Relaxed structures from a DFT study of atomic H adsorbed on bare TiN(111), ending in Ti

They can include metastable forms and reference structures, such as a clean host or a free molecule. Learned potentials proposed many of the starting structures, and made any amorphous part.

A slab (HN36O12Ti48, net moment 6.3 μB), relaxed in rev-vdW-DF2 with the first 48 atoms held:
97
Lattice="10.362 0 0 -5.181 8.9737 0 0 0 25.035" pbc="T T F"
O 1.727 0 5.007
O 6.908 0 5.007
O -0.863 1.496 5.007
O 4.317 1.496 5.007
O 1.727 2.991 5.007
O 6.908 2.991 5.007
O -0.863 4.487 5.007
O 4.317 4.487 5.007
O -3.454 5.982 5.007
O 1.727 5.982 5.007
O -0.863 7.479 5.007
O 4.317 7.479 5.007
Ti 3.454 0 5.958
Ti 8.635 0 5.958
Ti 0.863 1.496 5.958
Ti 6.045 1.496 5.958
Ti -1.727 2.991 5.958
Ti 3.454 2.991 5.958
Ti 0.863 4.487 5.958
Ti 6.045 4.487 5.958
Ti -1.727 5.982 5.958
Ti 3.454 5.982 5.958
Ti -4.317 7.479 5.958
Ti 0.863 7.479 5.958
N 0 0 7.18
N 5.181 0 7.18
N 2.591 1.496 7.18
N 7.772 1.496 7.18
N 0 2.991 7.18
N 5.181 2.991 7.18
N -2.591 4.487 7.18
N 2.591 4.487 7.18
N 0 5.982 7.18
N 5.181 5.982 7.18
N -2.591 7.479 7.18
N 2.591 7.479 7.18
Ti 1.727 0 8.401
Ti 6.908 0 8.401
Ti -0.863 1.496 8.401
Ti 4.317 1.496 8.401
Ti 1.727 2.991 8.401
Ti 6.908 2.991 8.401
Ti -0.863 4.487 8.401
Ti 4.317 4.487 8.401
Ti -3.454 5.982 8.401
Ti 1.727 5.982 8.401
Ti -0.863 7.479 8.401
Ti 4.317 7.479 8.401
N 3.455 0.003 9.641
N 8.636 0.004 9.64
N 0.866 1.5 9.641
N 6.045 1.5 9.641
N -1.725 2.994 9.641
N 3.456 2.995 9.642
N 0.866 4.491 9.642
N 6.046 4.49 9.642
N -1.724 5.985 9.641
N 3.456 5.987 9.641
N -4.315 7.48 9.64
N 0.865 7.481 9.642
Ti 0 0 10.87
Ti 5.182 0.002 10.879
Ti 2.588 1.501 10.883
Ti 7.771 1.494 10.883
Ti 0.005 2.992 10.883
Ti 5.183 2.993 10.883
Ti -2.59 4.489 10.879
Ti 2.59 4.488 10.881
Ti 0.001 5.985 10.883
Ti 5.186 5.985 10.882
Ti -2.591 7.477 10.882
Ti 2.59 7.484 10.882
N 1.735 0.005 12.108
N 6.901 0.005 12.11
N -0.863 1.505 12.108
N 4.322 1.5 12.112
N 1.734 3.004 12.11
N 6.91 2.998 12.112
N -0.862 4.493 12.112
N 4.319 4.491 12.111
N -3.447 5.979 12.109
N 1.729 5.986 12.112
N -0.859 7.484 12.112
N 4.318 7.479 12.108
Ti 3.467 0.008 13.218
Ti 8.659 0.009 13.215
Ti 0.86 1.49 13.215
Ti 6.055 1.503 13.217
Ti -1.727 3.008 13.218
Ti 3.455 2.997 13.219
Ti 0.868 4.49 13.219
Ti 6.05 4.502 13.218
Ti -1.727 5.995 13.218
Ti 3.455 5.984 13.217
Ti -4.322 7.504 13.215
Ti 0.874 7.49 13.218
H 0.005 0.008 14.223

A slab (HN36O12Ti48, net moment 5.8 μB), relaxed in vdW-DF2 with the first 48 atoms held:
97
Lattice="10.6041 0 0 -5.3021 9.1834 0 0 0 25.62" pbc="T T F"
O 1.768 0 5.124
O 7.069 0 5.124
O -0.883 1.531 5.124
O 4.418 1.531 5.124
O 1.768 3.061 5.124
O 7.069 3.061 5.124
O -0.883 4.592 5.124
O 4.418 4.592 5.124
O -3.535 6.122 5.124
O 1.768 6.122 5.124
O -0.883 7.653 5.124
O 4.418 7.653 5.124
Ti 3.534 0 6.098
Ti 8.837 0 6.098
Ti 0.883 1.531 6.098
Ti 6.186 1.531 6.098
Ti -1.768 3.061 6.098
Ti 3.534 3.061 6.098
Ti 0.883 4.592 6.098
Ti 6.186 4.592 6.098
Ti -1.768 6.122 6.098
Ti 3.534 6.122 6.098
Ti -4.418 7.653 6.098
Ti 0.883 7.653 6.098
N 0 0 7.348
N 5.302 0 7.348
N 2.651 1.531 7.348
N 7.953 1.531 7.348
N 0 3.061 7.348
N 5.302 3.061 7.348
N -2.651 4.592 7.348
N 2.651 4.592 7.348
N 0 6.122 7.348
N 5.302 6.122 7.348
N -2.651 7.653 7.348
N 2.651 7.653 7.348
Ti 1.768 0 8.597
Ti 7.069 0 8.597
Ti -0.883 1.531 8.597
Ti 4.418 1.531 8.597
Ti 1.768 3.061 8.597
Ti 7.069 3.061 8.597
Ti -0.883 4.592 8.597
Ti 4.418 4.592 8.597
Ti -3.535 6.122 8.597
Ti 1.768 6.122 8.597
Ti -0.883 7.653 8.597
Ti 4.418 7.653 8.597
N 3.536 0.003 9.864
N 8.837 0.003 9.863
N 0.885 1.534 9.863
N 6.187 1.534 9.863
N -1.766 3.063 9.864
N 3.536 3.064 9.864
N 0.885 4.595 9.864
N 6.187 4.594 9.864
N -1.765 6.125 9.863
N 3.536 6.125 9.864
N -4.417 7.655 9.863
N 0.885 7.655 9.864
Ti 0 -0.001 11.12
Ti 5.303 0.001 11.13
Ti 2.648 1.535 11.134
Ti 7.953 1.528 11.134
Ti 0.004 3.06 11.134
Ti 5.303 3.062 11.135
Ti -2.652 4.594 11.131
Ti 2.65 4.59 11.133
Ti 0 6.124 11.135
Ti 5.307 6.125 11.134
Ti -2.653 7.651 11.133
Ti 2.65 7.658 11.134
N 1.774 0.004 12.392
N 7.062 0.004 12.391
N -0.884 1.539 12.392
N 4.423 1.535 12.393
N 1.774 3.073 12.392
N 7.07 3.067 12.393
N -0.882 4.598 12.393
N 4.419 4.593 12.393
N -3.528 6.118 12.391
N 1.767 6.124 12.393
N -0.879 7.657 12.394
N 4.418 7.652 12.392
Ti 3.551 0.007 13.525
Ti 8.857 0.008 13.526
Ti 0.881 1.526 13.526
Ti 6.198 1.536 13.526
Ti -1.769 3.079 13.525
Ti 3.534 3.064 13.528
Ti 0.887 4.592 13.528
Ti 6.189 4.608 13.527
Ti -1.77 6.136 13.526
Ti 3.534 6.12 13.524
Ti -4.421 7.674 13.526
Ti 0.896 7.664 13.526
H 0.004 0.007 14.512

A slab (HN36O12Ti48, net moment 7 μB), relaxed in RPBE with the first 48 atoms held:
97
Lattice="10.4686 0 0 -5.2343 9.066 0 0 0 25.2925" pbc="T T F"
O 1.745 0 5.059
O 6.979 0 5.059
O -0.872 1.512 5.059
O 4.361 1.512 5.059
O 1.745 3.022 5.059
O 6.979 3.022 5.059
O -0.872 4.533 5.059
O 4.361 4.533 5.059
O -3.489 6.044 5.059
O 1.745 6.044 5.059
O -0.872 7.555 5.059
O 4.361 7.555 5.059
Ti 3.489 0 6.02
Ti 8.724 0 6.02
Ti 0.872 1.512 6.02
Ti 6.107 1.512 6.02
Ti -1.745 3.022 6.02
Ti 3.489 3.022 6.02
Ti 0.872 4.533 6.02
Ti 6.107 4.533 6.02
Ti -1.745 6.044 6.02
Ti 3.489 6.044 6.02
Ti -4.361 7.555 6.02
Ti 0.872 7.555 6.02
N 0 0 7.254
N 5.234 0 7.254
N 2.617 1.512 7.254
N 7.852 1.512 7.254
N 0 3.022 7.254
N 5.234 3.022 7.254
N -2.617 4.533 7.254
N 2.617 4.533 7.254
N 0 6.044 7.254
N 5.234 6.044 7.254
N -2.617 7.555 7.254
N 2.617 7.555 7.254
Ti 1.745 0 8.487
Ti 6.979 0 8.487
Ti -0.872 1.512 8.487
Ti 4.361 1.512 8.487
Ti 1.745 3.022 8.487
Ti 6.979 3.022 8.487
Ti -0.872 4.533 8.487
Ti 4.361 4.533 8.487
Ti -3.489 6.044 8.487
Ti 1.745 6.044 8.487
Ti -0.872 7.555 8.487
Ti 4.361 7.555 8.487
N 3.491 0.003 9.741
N 8.725 0.004 9.74
N 0.875 1.515 9.741
N 6.108 1.515 9.741
N -1.743 3.025 9.741
N 3.492 3.026 9.742
N 0.875 4.537 9.742
N 6.108 4.536 9.742
N -1.742 6.047 9.741
N 3.492 6.048 9.741
N -4.359 7.558 9.74
N 0.874 7.558 9.742
Ti 0 0 10.982
Ti 5.236 0.001 10.993
Ti 2.615 1.516 10.997
Ti 7.851 1.509 10.997
Ti 0.005 3.023 10.997
Ti 5.236 3.024 10.998
Ti -2.618 4.535 10.994
Ti 2.617 4.533 10.996
Ti 0.001 6.046 10.998
Ti 5.24 6.047 10.996
Ti -2.618 7.554 10.996
Ti 2.616 7.561 10.996
N 1.753 0.006 12.233
N 6.973 0.005 12.234
N -0.871 1.521 12.233
N 4.367 1.516 12.238
N 1.752 3.035 12.235
N 6.981 3.029 12.238
N -0.871 4.54 12.238
N 4.364 4.537 12.238
N -3.482 6.042 12.234
N 1.747 6.048 12.238
N -0.867 7.561 12.238
N 4.363 7.556 12.233
Ti 8.75 0.01 13.348
Ti 0.868 1.504 13.348
Ti -4.366 7.583 13.348
Ti 3.504 0.009 13.353
Ti 6.12 1.518 13.353
Ti -1.745 3.039 13.353
Ti 3.49 3.028 13.355
Ti 0.877 4.536 13.355
Ti 6.112 4.55 13.354
Ti 3.491 6.046 13.352
Ti -1.746 6.059 13.353
Ti 0.885 7.569 13.353
H 0.005 0.009 14.367
